Relaxed point defects in MgTiO3 (R-3)

Each is one defect in a periodic cell, named by the atoms that it adds and removes. Nearby atoms may have rearranged, and its site needn't be the most stable one. Unless it was free, the lattice is the bulk crystal's, which may come from another functional.

Mg in place of one O atom (Mg17O47Ti16, charge +1, atomic moments summing to 0.9 μB), loosely relaxed in r2SCAN:
80
Lattice="-5.0537 -8.7533 0 -10.1074 0 0 -5.0537 -2.9178 -9.2521" pbc="T T T"
Mg -15.152 -8.765 -9.028
Mg -10.118 -8.76 -9.006
Mg -12.644 -4.41 -9.01
Mg -7.579 -4.391 -8.805
O -9.123 -10.342 -8.166
O -17.019 -8.76 -8.223
O -11.765 -2.79 -8.159
O -11.933 -8.853 -8.057
O -14.334 -7.152 -8.058
O -11.66 -5.932 -8.06
O -14.214 -10.29 -8.04
O -9.291 -7.153 -8.035
O -6.581 -5.911 -7.991
O -14.413 -4.475 -8.016
O -9.427 -4.475 -8.04
O -6.759 -2.729 -8.026
Ti -12.646 -7.311 -7.262
Ti -7.627 -7.293 -7.21
Ti -5.049 -2.97 -7.243
Ti -10.059 -2.93 -7.223
Ti -17.634 -10.198 -7.133
Ti -12.59 -10.219 -6.636
Ti -15.172 -5.877 -6.632
Ti -10.142 -5.844 -6.634
O -16.12 -10.401 -5.871
O -8.243 -8.734 -5.864
O -10.934 -10.387 -5.799
O -13.325 -8.685 -5.842
O -16.15 -7.24 -5.818
O -11.109 -7.216 -5.834
O -13.483 -6.045 -5.837
O -8.435 -6.001 -5.841
O -10.832 -4.303 -5.824
O -5.681 -4.265 -5.819
O -8.586 -2.845 -5.841
Mg -15.132 -8.774 -4.96
Mg -10.121 -8.736 -4.965
Mg -12.632 -4.495 -4.911
Mg -7.586 -4.388 -4.926
Mg -2.563 -1.469 -4.653
Mg -12.644 -7.333 -4.353
Mg -7.564 -7.272 -4.32
Mg -10.106 -2.981 -4.315
Mg -5.165 -2.921 -4.251
O -6.628 -8.903 -3.471
O -14.471 -7.391 -3.451
O -9.404 -7.405 -3.474
O -6.736 -5.659 -3.456
O -9.13 -4.503 -3.452
O -4.078 -4.45 -3.469
O -11.995 -2.976 -3.477
O -9.304 -1.324 -3.474
O -4.173 -1.318 -3.466
O -11.662 -8.866 -3.446
O -11.806 -5.708 -3.436
O -6.954 -3.023 -3.44
Ti -10.103 -5.877 -2.652
Ti -5.051 -5.838 -2.652
Ti -7.641 -1.467 -2.635
Ti -2.521 -1.458 -2.226
Ti -15.238 -8.76 -2.071
Ti -10.129 -8.81 -2.07
Ti -12.623 -4.369 -2.053
Ti -7.595 -4.394 -2.019
O -13.506 -8.965 -1.269
O -10.799 -7.241 -1.257
O -13.646 -5.747 -1.263
O -5.779 -7.217 -1.237
O -8.574 -5.779 -1.22
O -5.91 -4.551 -1.224
O -10.945 -4.548 -1.248
O -8.301 -2.86 -1.212
O -6.048 -1.414 -1.238
O -8.473 -8.905 -1.12
O -3.228 -2.9 -1.096
O -11.062 -1.381 -1.069
Mg -12.662 -7.321 -0.602
Mg -7.588 -7.291 -0.282
Mg -10.107 -2.953 -0.271
Mg -5.079 -2.941 -0.282

Mg in place of one Ti atom (Mg17O48Ti15, charge -1, atomic moments summing to 0.9 μB), loosely relaxed in r2SCAN:
80
Lattice="-5.0537 -8.7533 0 -10.1074 0 0 -5.0537 -2.9178 -9.2521" pbc="T T T"
Mg -15.166 -8.75 -8.982
Mg -10.105 -8.745 -8.964
Mg -12.648 -4.395 -8.933
Mg -7.571 -4.342 -8.943
O -14.227 -10.277 -8.072
O -9.031 -10.2 -8.085
O -16.99 -8.823 -8.067
O -11.924 -8.827 -8.068
O -14.317 -7.161 -8.069
O -9.258 -7.126 -8.055
O -6.613 -5.91 -8.064
O -14.427 -4.56 -8.064
O -9.412 -4.454 -8.055
O -11.793 -2.762 -8.05
O -6.826 -2.698 -8.063
O -11.644 -5.933 -8.047
Ti -10.095 -2.89 -7.252
Ti -12.66 -7.32 -7.237
Ti -7.569 -7.277 -7.234
Mg -5.057 -2.929 -7.179
Ti -12.554 -10.257 -6.651
Ti -15.149 -5.75 -6.659
Ti -17.714 -10.267 -6.618
Ti -10.125 -5.831 -6.638
O -13.325 -8.664 -5.85
O -16.151 -7.222 -5.855
O -15.989 -10.382 -5.835
O -10.963 -10.344 -5.767
O -8.275 -8.68 -5.827
O -11.084 -7.209 -5.817
O -13.479 -6.007 -5.817
O -8.434 -6.005 -5.825
O -10.805 -4.301 -5.813
O -5.771 -4.335 -5.768
O -13.577 -2.83 -5.774
O -8.563 -2.834 -5.826
Mg -15.147 -8.748 -4.96
Mg -10.105 -8.747 -4.916
Mg -12.632 -4.387 -4.919
Mg -7.586 -4.382 -4.923
Mg -12.636 -7.302 -4.354
Mg -7.569 -7.298 -4.352
Mg -10.107 -2.914 -4.35
Mg -5.055 -2.918 -4.372
O -11.656 -8.828 -3.407
O -6.593 -8.842 -3.435
O -14.463 -7.377 -3.434
O -9.404 -7.377 -3.434
O -11.788 -5.671 -3.428
O -6.739 -5.683 -3.414
O -9.122 -4.46 -3.435
O -4.064 -4.452 -3.421
O -11.923 -2.998 -3.413
O -6.879 -3.007 -3.42
O -9.258 -1.292 -3.432
O -4.214 -1.294 -3.417
Ti -10.102 -5.835 -2.634
Ti -5.043 -5.833 -2.631
Ti -7.581 -1.467 -2.622
Ti -2.528 -1.453 -2.622
Ti -15.163 -8.752 -2.009
Ti -10.117 -8.758 -2.006
Ti -12.631 -4.361 -2.006
Ti -7.575 -4.385 -2.008
O -13.485 -8.926 -1.197
O -8.429 -8.915 -1.217
O -10.81 -7.207 -1.211
O -5.741 -7.211 -1.201
O -8.564 -5.761 -1.209
O -13.612 -5.747 -1.22
O -10.943 -4.535 -1.209
O -5.891 -4.538 -1.207
O -8.274 -2.844 -1.215
O -3.224 -2.829 -1.195
O -11.094 -1.366 -1.202
O -6.041 -1.376 -1.193
Mg -12.631 -7.298 -0.299
Mg -7.583 -7.299 -0.277
Mg -10.097 -2.904 -0.278
Mg -5.051 -2.915 -0.276

Ti in place of one O atom (Mg16O47Ti17, charge +2, atomic moments summing to 1.8 μB), loosely relaxed in r2SCAN:
80
Lattice="-5.0537 -8.7533 0 -10.1074 0 0 -5.0537 -2.9178 -9.2521" pbc="T T T"
Mg -15.163 -8.725 -8.952
Mg -10.119 -8.746 -8.96
Mg -7.593 -4.367 -8.956
O -14.178 -10.258 -8.06
O -17.001 -8.848 -8.069
O -11.938 -8.842 -8.054
O -9.302 -7.092 -8.065
O -11.74 -5.796 -8.077
O -11.825 -2.867 -8.058
O -6.789 -2.735 -8.071
O -9.122 -10.282 -8.037
O -14.33 -7.089 -8.022
O -6.565 -5.875 -8.015
O -14.292 -4.402 -8.036
O -9.427 -4.439 -8.037
Ti -5.111 -2.86 -7.268
Ti -12.639 -7.315 -7.233
Ti -7.609 -7.285 -7.223
Ti -10.019 -2.864 -7.231
Ti -12.631 -4.313 -6.923
Ti -12.607 -10.176 -6.654
Ti -17.667 -10.12 -6.685
Ti -10.059 -5.868 -6.668
Ti -15.243 -5.865 -6.632
O -8.59 -2.836 -5.862
O -16.017 -10.397 -5.837
O -10.903 -10.391 -5.846
O -13.342 -8.643 -5.846
O -8.297 -8.634 -5.826
O -16.151 -7.212 -5.804
O -11.118 -7.189 -5.846
O -8.411 -5.985 -5.82
O -13.425 -5.846 -5.832
O -10.968 -4.287 -5.81
O -5.701 -4.258 -5.835
Mg -15.176 -8.762 -4.926
Mg -10.102 -8.735 -4.936
Mg -7.579 -4.371 -4.938
Mg -12.615 -4.434 -4.474
Mg -12.629 -7.301 -4.315
Mg -7.589 -7.289 -4.308
Mg -10.135 -2.91 -4.317
Mg -5.103 -2.934 -4.281
O -11.626 -8.848 -3.51
O -14.479 -7.333 -3.463
O -9.166 -4.487 -3.462
O -6.93 -3.017 -3.504
O -9.287 -1.268 -3.498
O -4.162 -1.318 -3.491
O -6.595 -8.837 -3.42
O -9.42 -7.378 -3.422
O -6.743 -5.652 -3.426
O -11.833 -5.742 -3.281
O -4.094 -4.401 -3.314
O -11.899 -3.013 -3.313
Ti -7.597 -1.45 -2.774
Ti -10.095 -5.835 -2.594
Ti -5.07 -5.842 -2.603
Ti -2.54 -1.444 -2.604
Ti -15.183 -8.745 -2.03
Ti -10.107 -8.735 -2.038
Ti -7.587 -4.381 -2.032
Ti -12.642 -4.368 -1.836
O -13.447 -8.871 -1.317
O -8.338 -2.82 -1.312
O -6.021 -1.425 -1.334
O -8.433 -8.923 -1.22
O -10.792 -7.256 -1.165
O -5.754 -7.202 -1.211
O -8.58 -5.739 -1.204
O -5.947 -4.525 -1.177
O -11.063 -1.339 -1.163
O -13.658 -5.742 -1.133
O -10.943 -4.552 -1.128
O -3.216 -2.804 -1.125
Mg -12.648 -7.287 -0.32
Mg -7.589 -7.289 -0.333
Mg -10.098 -2.913 -0.306
Mg -5.065 -2.896 -0.322
Mg -7.567 -1.453 -0.119

Ti in place of one O atom (Mg16O47Ti17, charge +4, atomic moments summing to 1.5 μB), loosely relaxed in r2SCAN:
80
Lattice="-5.0537 -8.7533 0 -10.1074 0 0 -5.0537 -2.9178 -9.2521" pbc="T T T"
Mg -15.137 -8.724 -8.973
Mg -10.114 -8.748 -8.963
Mg -7.614 -4.367 -9.001
O -16.984 -8.811 -8.054
O -11.945 -8.835 -8.051
O -6.809 -2.731 -8.097
O -14.165 -10.261 -8.047
O -9.114 -10.297 -7.984
O -14.32 -7.079 -8.009
O -9.297 -7.08 -8.019
O -11.751 -5.772 -8.022
O -6.559 -5.848 -8.002
O -14.291 -4.385 -8.011
O -9.435 -4.447 -8.026
O -11.852 -2.871 -8.028
Ti -5.201 -2.858 -7.305
Ti -12.637 -7.354 -7.238
Ti -7.593 -7.215 -7.233
Ti -10.022 -2.869 -7.242
Ti -12.629 -4.336 -6.934
Ti -17.628 -10.016 -6.743
Ti -12.644 -10.183 -6.633
Ti -15.212 -5.858 -6.628
Ti -10.059 -5.865 -6.635
O -16.038 -10.393 -5.856
O -10.908 -10.402 -5.882
O -13.337 -8.621 -5.856
O -11.112 -7.19 -5.858
O -8.598 -2.833 -5.865
O -8.275 -8.62 -5.839
O -16.157 -7.187 -5.821
O -8.407 -5.985 -5.833
O -13.421 -5.825 -5.832
O -10.966 -4.303 -5.83
O -5.644 -4.214 -5.84
Mg -15.189 -8.751 -4.912
Mg -10.097 -8.746 -4.928
Mg -7.572 -4.368 -4.918
Mg -12.57 -4.507 -4.45
Mg -12.627 -7.33 -4.271
Mg -7.585 -7.286 -4.265
Mg -10.131 -2.906 -4.292
Mg -5.136 -2.948 -4.195
O -11.617 -8.872 -3.519
O -14.488 -7.332 -3.471
O -9.171 -4.5 -3.476
O -6.957 -3.021 -3.5
O -9.288 -1.261 -3.511
O -4.155 -1.335 -3.527
O -6.597 -8.845 -3.427
O -9.422 -7.387 -3.427
O -6.733 -5.643 -3.43
O -4.078 -4.417 -3.324
O -11.904 -3.032 -3.337
O -11.829 -5.787 -3.25
Ti -7.611 -1.447 -2.767
Ti -10.08 -5.843 -2.591
Ti -5.067 -5.848 -2.599
Ti -2.542 -1.459 -2.625
Ti -15.195 -8.75 -2.034
Ti -10.111 -8.74 -2.04
Ti -7.581 -4.375 -2.026
Ti -12.638 -4.377 -1.837
O -13.453 -8.872 -1.326
O -8.341 -2.822 -1.306
O -6.024 -1.427 -1.332
O -8.434 -8.938 -1.235
O -5.746 -7.205 -1.201
O -8.579 -5.736 -1.204
O -5.949 -4.521 -1.161
O -11.069 -1.343 -1.167
O -10.779 -7.272 -1.143
O -13.661 -5.735 -1.11
O -10.947 -4.558 -1.117
O -3.216 -2.816 -1.131
Mg -12.649 -7.294 -0.382
Mg -7.597 -7.291 -0.379
Mg -10.102 -2.916 -0.341
Mg -5.063 -2.889 -0.342
Mg -7.578 -1.445 -0.131

Ti in place of one O atom (Mg16O47Ti17, charge +6), loosely relaxed in r2SCAN:
80
Lattice="-5.0537 -8.7533 0 -10.1074 0 0 -5.0537 -2.9178 -9.2521" pbc="T T T"
Mg -10.116 -8.752 -8.956
Mg -15.101 -8.714 -8.992
Mg -7.637 -4.354 -9.017
O -11.951 -8.872 -8.061
O -16.949 -8.772 -8.07
O -11.774 -5.776 -8.08
O -6.841 -2.734 -8.091
O -14.183 -10.266 -8.036
O -14.304 -7.058 -7.979
O -9.284 -7.064 -7.995
O -6.531 -5.789 -7.982
O -9.47 -4.459 -7.992
O -14.214 -4.353 -7.951
O -9.097 -10.322 -7.89
O -11.923 -2.93 -7.943
Ti -5.256 -2.864 -7.297
Ti -12.647 -7.466 -7.21
Ti -7.558 -7.162 -7.22
Ti -10.033 -2.854 -7.231
Ti -12.525 -4.537 -7.033
Ti -17.591 -9.93 -6.824
Ti -12.678 -10.225 -6.623
Ti -9.987 -5.9 -6.625
Ti -15.207 -5.838 -6.633
O -16.067 -10.404 -5.87
O -10.938 -10.409 -5.905
O -13.354 -8.619 -5.855
O -8.243 -8.597 -5.863
O -11.113 -7.187 -5.896
O -8.635 -2.859 -5.856
O -16.146 -7.161 -5.83
O -8.375 -5.974 -5.816
O -13.377 -5.751 -5.828
O -11.065 -4.327 -5.83
O -5.583 -4.174 -5.83
Mg -15.214 -8.75 -4.905
Mg -10.081 -8.755 -4.94
Mg -7.57 -4.365 -4.886
Mg -12.543 -4.556 -4.402
Mg -10.136 -2.896 -4.257
Mg -12.632 -7.36 -4.216
Mg -7.581 -7.28 -4.226
Mg -5.147 -2.957 -4.106
O -11.6 -8.893 -3.55
O -4.137 -1.343 -3.561
O -14.508 -7.313 -3.488
O -9.19 -4.51 -3.489
O -6.977 -3.026 -3.503
O -9.292 -1.246 -3.534
O -6.599 -8.845 -3.429
O -9.428 -7.39 -3.438
O -6.732 -5.628 -3.42
O -4.064 -4.419 -3.313
O -11.909 -3.049 -3.338
O -11.843 -5.829 -3.2
Ti -7.618 -1.441 -2.802
Ti -10.072 -5.849 -2.588
Ti -5.072 -5.843 -2.589
Ti -2.54 -1.465 -2.635
Ti -10.109 -8.743 -2.054
Ti -15.214 -8.74 -2.048
Ti -7.586 -4.361 -2.016
Ti -12.643 -4.37 -1.81
O -13.45 -8.83 -1.382
O -8.357 -2.798 -1.316
O -6.034 -1.424 -1.342
O -8.436 -8.95 -1.249
O -5.738 -7.201 -1.188
O -8.578 -5.733 -1.205
O -11.063 -1.331 -1.158
O -10.752 -7.29 -1.119
O -13.678 -5.711 -1.075
O -10.95 -4.565 -1.105
O -5.963 -4.514 -1.145
O -3.213 -2.806 -1.119
Mg -12.634 -7.264 -0.508
Mg -7.601 -7.3 -0.414
Mg -10.116 -2.921 -0.38
Mg -5.061 -2.883 -0.384
Mg -7.621 -1.376 -0.205

Ti in place of one O atom (Mg16O47Ti17, charge +3, atomic moments summing to 0.9 μB), loosely relaxed in r2SCAN:
80
Lattice="-5.0537 -8.7533 0 -10.1074 0 0 -5.0537 -2.9178 -9.2521" pbc="T T T"
Mg -15.155 -8.729 -8.965
Mg -10.115 -8.746 -8.97
Mg -7.599 -4.36 -8.968
O -14.177 -10.261 -8.056
O -17.002 -8.83 -8.056
O -11.941 -8.836 -8.06
O -6.795 -2.721 -8.073
O -9.117 -10.276 -8.027
O -14.322 -7.091 -8.018
O -9.298 -7.089 -8.026
O -6.567 -5.877 -8.009
O -11.75 -5.793 -8.042
O -14.3 -4.405 -8.03
O -9.431 -4.448 -8.027
O -11.842 -2.875 -8.037
Ti -5.121 -2.853 -7.284
Ti -12.638 -7.35 -7.246
Ti -7.589 -7.275 -7.243
Ti -10.024 -2.864 -7.24
Ti -12.643 -4.312 -6.927
Ti -17.673 -10.096 -6.676
Ti -12.612 -10.2 -6.647
Ti -15.232 -5.862 -6.627
Ti -10.051 -5.866 -6.64
O -10.905 -10.391 -5.857
O -13.33 -8.631 -5.861
O -11.113 -7.189 -5.858
O -8.593 -2.834 -5.864
O -16.03 -10.405 -5.845
O -8.29 -8.628 -5.828
O -16.16 -7.208 -5.818
O -8.415 -5.99 -5.826
O -13.43 -5.825 -5.836
O -10.961 -4.309 -5.838
O -5.688 -4.25 -5.844
Mg -15.177 -8.761 -4.924
Mg -10.103 -8.738 -4.925
Mg -7.572 -4.371 -4.926
Mg -12.607 -4.441 -4.468
Mg -12.626 -7.304 -4.297
Mg -7.587 -7.292 -4.282
Mg -10.132 -2.906 -4.302
Mg -5.108 -2.936 -4.26
O -11.624 -8.852 -3.511
O -14.482 -7.33 -3.473
O -9.165 -4.492 -3.473
O -6.934 -3.015 -3.505
O -9.284 -1.263 -3.506
O -4.16 -1.32 -3.499
O -6.594 -8.843 -3.423
O -9.423 -7.379 -3.423
O -6.739 -5.649 -3.43
O -11.829 -5.747 -3.28
O -4.09 -4.403 -3.315
O -11.897 -3.014 -3.318
Ti -7.599 -1.448 -2.771
Ti -10.09 -5.834 -2.594
Ti -5.067 -5.845 -2.604
Ti -2.543 -1.446 -2.606
Ti -15.186 -8.748 -2.032
Ti -10.111 -8.733 -2.035
Ti -7.58 -4.38 -2.031
Ti -12.639 -4.37 -1.843
O -13.451 -8.871 -1.318
O -8.34 -2.823 -1.314
O -6.023 -1.423 -1.329
O -8.435 -8.928 -1.221
O -10.793 -7.258 -1.155
O -5.749 -7.201 -1.211
O -8.579 -5.736 -1.206
O -5.946 -4.521 -1.166
O -11.065 -1.336 -1.158
O -13.656 -5.737 -1.127
O -10.945 -4.556 -1.124
O -3.211 -2.81 -1.121
Mg -7.591 -7.289 -0.356
Mg -12.654 -7.289 -0.337
Mg -10.099 -2.917 -0.327
Mg -5.06 -2.889 -0.33
Mg -7.576 -1.457 -0.125

Ti in place of one O atom (Mg16O47Ti17, charge +1, atomic moments summing to 2.7 μB), loosely relaxed in r2SCAN:
80
Lattice="-5.0537 -8.7533 0 -10.1074 0 0 -5.0537 -2.9178 -9.2521" pbc="T T T"
Mg -10.116 -8.745 -8.96
Mg -15.163 -8.73 -8.943
Mg -7.601 -4.367 -8.947
O -9.125 -10.273 -8.052
O -14.161 -10.235 -8.085
O -16.996 -8.833 -8.07
O -11.92 -8.819 -8.066
O -9.291 -7.111 -8.082
O -11.736 -5.802 -8.076
O -11.851 -2.844 -8.091
O -6.787 -2.747 -8.082
O -14.326 -7.088 -8.03
O -6.573 -5.878 -8.018
O -9.423 -4.456 -8.04
O -14.306 -4.404 -8.037
Ti -12.632 -7.335 -7.237
Ti -7.63 -7.268 -7.22
Ti -10.018 -2.872 -7.195
Ti -5.113 -2.835 -7.248
Ti -12.614 -4.281 -6.917
Ti -12.683 -10.215 -6.677
Ti -17.661 -10.126 -6.697
Ti -10.083 -5.849 -6.68
Ti -15.227 -5.863 -6.634
O -10.886 -10.407 -5.851
O -16.016 -10.385 -5.829
O -13.348 -8.634 -5.848
O -8.299 -8.641 -5.827
O -16.139 -7.215 -5.808
O -11.121 -7.196 -5.85
O -8.392 -6 -5.816
O -13.423 -5.851 -5.828
O -10.951 -4.28 -5.772
O -5.705 -4.274 -5.829
O -8.575 -2.86 -5.79
Mg -10.113 -8.748 -4.96
Mg -15.172 -8.759 -4.932
Mg -7.578 -4.386 -4.935
Mg -12.613 -4.426 -4.482
Mg -12.629 -7.298 -4.334
Mg -7.592 -7.291 -4.327
Mg -10.126 -2.919 -4.322
Mg -5.106 -2.931 -4.301
O -11.628 -8.846 -3.509
O -14.475 -7.334 -3.459
O -6.92 -3.021 -3.488
O -9.292 -1.27 -3.489
O -4.166 -1.319 -3.484
O -6.597 -8.834 -3.421
O -9.422 -7.381 -3.426
O -6.744 -5.659 -3.422
O -9.16 -4.488 -3.442
O -11.832 -5.738 -3.286
O -4.093 -4.4 -3.32
O -11.897 -3.011 -3.311
Ti -7.596 -1.451 -2.774
Ti -10.095 -5.843 -2.593
Ti -5.069 -5.839 -2.605
Ti -2.539 -1.441 -2.603
Ti -15.183 -8.742 -2.03
Ti -10.108 -8.737 -2.04
Ti -7.589 -4.379 -2.029
Ti -12.639 -4.368 -1.84
O -13.45 -8.868 -1.32
O -8.336 -2.818 -1.304
O -6.026 -1.421 -1.33
O -8.432 -8.921 -1.224
O -10.796 -7.251 -1.179
O -5.758 -7.2 -1.214
O -8.578 -5.74 -1.208
O -5.939 -4.522 -1.186
O -11.066 -1.341 -1.169
O -13.651 -5.747 -1.144
O -10.942 -4.546 -1.129
O -3.22 -2.806 -1.13
Mg -12.644 -7.289 -0.303
Mg -7.592 -7.284 -0.31
Mg -10.098 -2.905 -0.289
Mg -5.068 -2.894 -0.305
Mg -7.574 -1.441 -0.107

Ti in place of one O atom (Mg16O47Ti17, charge +5, atomic moments summing to 0.6 μB), loosely relaxed in r2SCAN:
80
Lattice="-5.0537 -8.7533 0 -10.1074 0 0 -5.0537 -2.9178 -9.2521" pbc="T T T"
Mg -10.115 -8.75 -8.966
Mg -15.13 -8.73 -8.979
Mg -7.614 -4.355 -8.993
O -11.945 -8.859 -8.057
O -6.795 -2.73 -8.077
O -14.169 -10.269 -8.044
O -9.101 -10.305 -7.969
O -16.976 -8.832 -8.04
O -14.311 -7.075 -7.993
O -9.29 -7.078 -8.004
O -11.774 -5.768 -8.046
O -6.543 -5.839 -7.994
O -9.447 -4.457 -8.001
O -14.229 -4.377 -7.984
O -11.886 -2.933 -7.994
Ti -5.183 -2.855 -7.279
Ti -12.647 -7.419 -7.23
Ti -7.565 -7.223 -7.236
Ti -10.014 -2.863 -7.233
Ti -12.565 -4.436 -6.997
Ti -17.639 -10.021 -6.732
Ti -12.648 -10.208 -6.63
Ti -10.008 -5.897 -6.627
Ti -15.218 -5.849 -6.622
O -16.039 -10.411 -5.863
O -10.912 -10.407 -5.886
O -13.341 -8.617 -5.862
O -11.11 -7.191 -5.882
O -8.611 -2.85 -5.865
O -8.264 -8.624 -5.836
O -16.151 -7.185 -5.826
O -8.387 -5.993 -5.822
O -13.394 -5.767 -5.836
O -11.026 -4.325 -5.838
O -5.647 -4.219 -5.846
Mg -15.198 -8.753 -4.911
Mg -10.092 -8.746 -4.926
Mg -7.571 -4.373 -4.902
Mg -12.591 -4.472 -4.444
Mg -10.133 -2.9 -4.269
Mg -12.626 -7.319 -4.249
Mg -7.584 -7.285 -4.243
Mg -5.135 -2.938 -4.177
O -11.613 -8.867 -3.539
O -14.497 -7.312 -3.487
O -9.181 -4.505 -3.486
O -6.96 -3.022 -3.512
O -9.29 -1.25 -3.529
O -4.149 -1.327 -3.526
O -6.596 -8.843 -3.425
O -9.429 -7.384 -3.427
O -6.737 -5.635 -3.422
O -4.082 -4.399 -3.314
O -11.901 -3.03 -3.324
O -11.841 -5.767 -3.25
Ti -7.61 -1.442 -2.808
Ti -10.087 -5.838 -2.592
Ti -5.068 -5.839 -2.596
Ti -2.543 -1.454 -2.618
Ti -15.203 -8.741 -2.043
Ti -10.115 -8.738 -2.042
Ti -7.588 -4.369 -2.023
Ti -12.642 -4.366 -1.823
O -13.448 -8.841 -1.365
O -8.358 -2.805 -1.324
O -6.033 -1.428 -1.341
O -8.438 -8.94 -1.23
O -5.744 -7.198 -1.201
O -8.583 -5.734 -1.203
O -11.06 -1.329 -1.152
O -10.78 -7.277 -1.132
O -13.671 -5.719 -1.099
O -10.953 -4.569 -1.106
O -5.963 -4.514 -1.148
O -3.209 -2.803 -1.113
Mg -12.654 -7.273 -0.422
Mg -7.595 -7.295 -0.393
Mg -10.113 -2.926 -0.365
Mg -5.059 -2.886 -0.365
Mg -7.612 -1.406 -0.196

Ti in place of one Mg atom (Mg15O48Ti17, charge +2), loosely relaxed in r2SCAN:
80
Lattice="-5.0537 -8.7533 0 -10.1074 0 0 -5.0537 -2.9178 -9.2521" pbc="T T T"
Mg -10.107 -8.739 -8.952
Mg -12.617 -4.383 -8.952
Mg -15.158 -8.754 -8.93
Mg -7.589 -4.386 -8.95
O -9.123 -10.293 -8.06
O -9.252 -7.122 -8.058
O -11.644 -5.931 -8.06
O -14.453 -4.458 -8.06
O -9.417 -4.457 -8.062
O -6.735 -2.758 -8.059
O -14.164 -10.301 -8.034
O -16.996 -8.842 -8.036
O -11.928 -8.848 -8.043
O -14.314 -7.12 -8.034
O -6.585 -5.91 -8.043
O -11.799 -2.751 -8.041
Ti -5.05 -2.918 -7.308
Ti -12.611 -7.302 -7.248
Ti -7.58 -7.273 -7.247
Ti -10.119 -2.935 -7.247
Ti -17.669 -10.179 -6.637
Ti -12.67 -10.218 -6.637
Ti -15.139 -5.864 -6.637
Ti -10.106 -5.837 -6.649
O -16.015 -10.382 -5.821
O -10.929 -10.417 -5.786
O -13.321 -8.681 -5.819
O -8.279 -8.675 -5.815
O -16.138 -7.199 -5.82
O -11.102 -7.198 -5.829
O -13.477 -5.997 -5.816
O -8.427 -6.02 -5.832
O -10.785 -4.29 -5.83
O -5.726 -4.262 -5.783
O -13.659 -2.831 -5.784
O -8.557 -2.836 -5.813
Mg -15.158 -8.755 -4.935
Mg -10.118 -8.718 -4.942
Mg -12.594 -4.384 -4.942
Mg -7.601 -4.407 -4.941
Ti -5.05 -2.917 -4.35
Mg -12.638 -7.289 -4.336
Mg -7.58 -7.304 -4.336
Mg -10.095 -2.916 -4.335
O -4.149 -4.364 -3.478
O -6.755 -2.979 -3.478
O -4.251 -1.412 -3.475
O -6.596 -8.855 -3.432
O -11.642 -8.828 -3.423
O -14.476 -7.366 -3.43
O -9.415 -7.398 -3.421
O -11.801 -5.652 -3.418
O -6.744 -5.672 -3.423
O -9.096 -4.459 -3.417
O -11.929 -3.01 -3.424
O -9.242 -1.287 -3.43
Ti -5.088 -5.86 -2.597
Ti -10.105 -5.839 -2.633
Ti -2.477 -1.476 -2.596
Ti -7.582 -1.414 -2.598
Ti -15.16 -8.753 -2.029
Ti -10.128 -8.723 -1.985
Ti -12.592 -4.375 -1.985
Ti -7.594 -4.414 -1.984
O -13.47 -8.923 -1.223
O -8.431 -8.932 -1.236
O -10.804 -7.204 -1.188
O -5.749 -7.208 -1.219
O -8.569 -5.758 -1.188
O -13.621 -5.739 -1.236
O -5.898 -4.552 -1.207
O -10.94 -4.547 -1.188
O -8.26 -2.839 -1.234
O -3.21 -2.835 -1.206
O -11.094 -1.382 -1.222
O -6.041 -1.368 -1.206
Mg -12.643 -7.286 -0.293
Mg -7.58 -7.309 -0.293
Mg -10.09 -2.915 -0.291
Mg -5.05 -2.919 -0.308

Ti in place of one Mg atom (Mg15O48Ti17, charge +1, atomic moments summing to 0.9 μB), loosely relaxed in r2SCAN:
80
Lattice="-5.0537 -8.7533 0 -10.1074 0 0 -5.0537 -2.9178 -9.2521" pbc="T T T"
Mg -10.103 -8.743 -8.966
Mg -12.624 -4.383 -8.962
Mg -7.585 -4.383 -8.958
Mg -15.16 -8.751 -8.948
O -9.119 -10.292 -8.063
O -11.929 -8.841 -8.051
O -9.256 -7.123 -8.055
O -11.644 -5.926 -8.059
O -14.458 -4.459 -8.058
O -9.414 -4.459 -8.059
O -6.736 -2.755 -8.059
O -14.17 -10.299 -8.042
O -16.99 -8.836 -8.038
O -14.315 -7.122 -8.037
O -6.588 -5.911 -8.044
O -11.796 -2.753 -8.047
Ti -5.048 -2.911 -7.294
Ti -12.612 -7.3 -7.248
Ti -7.58 -7.279 -7.245
Ti -10.118 -2.929 -7.248
Ti -17.675 -10.187 -6.638
Ti -12.663 -10.218 -6.638
Ti -15.139 -5.858 -6.638
Ti -10.105 -5.835 -6.644
O -16.005 -10.379 -5.827
O -10.94 -10.397 -5.815
O -13.324 -8.678 -5.825
O -8.275 -8.672 -5.816
O -16.139 -7.198 -5.82
O -11.097 -7.204 -5.831
O -13.477 -5.998 -5.82
O -8.427 -6.013 -5.828
O -10.791 -4.292 -5.829
O -5.731 -4.272 -5.785
O -13.631 -2.838 -5.816
O -8.56 -2.837 -5.823
Mg -15.16 -8.752 -4.923
Mg -10.112 -8.728 -4.931
Mg -12.601 -4.383 -4.926
Mg -7.603 -4.399 -4.922
Ti -5.041 -2.919 -4.361
Mg -12.634 -7.297 -4.331
Mg -7.583 -7.3 -4.324
Mg -10.095 -2.91 -4.334
O -6.831 -2.992 -3.465
O -4.228 -1.384 -3.464
O -11.64 -8.837 -3.426
O -6.596 -8.844 -3.427
O -14.464 -7.368 -3.433
O -9.416 -7.395 -3.418
O -11.797 -5.67 -3.421
O -6.763 -5.669 -3.413
O -9.118 -4.457 -3.425
O -4.074 -4.398 -3.437
O -11.912 -3.005 -3.419
O -9.253 -1.285 -3.431
Ti -10.107 -5.825 -2.623
Ti -5.069 -5.844 -2.613
Ti -2.489 -1.476 -2.602
Ti -7.582 -1.442 -2.61
Ti -15.159 -8.743 -2.02
Ti -10.123 -8.727 -1.992
Ti -12.628 -4.386 -2.001
Ti -7.583 -4.404 -1.997
O -13.473 -8.921 -1.214
O -8.429 -8.926 -1.224
O -10.807 -7.217 -1.183
O -5.751 -7.207 -1.209
O -13.619 -5.759 -1.208
O -8.571 -5.758 -1.191
O -10.942 -4.558 -1.196
O -5.89 -4.544 -1.208
O -8.269 -2.835 -1.222
O -3.21 -2.835 -1.199
O -11.089 -1.375 -1.213
O -6.039 -1.372 -1.206
Mg -12.64 -7.292 -0.296
Mg -7.581 -7.303 -0.3
Mg -10.101 -2.922 -0.304
Mg -5.049 -2.915 -0.307
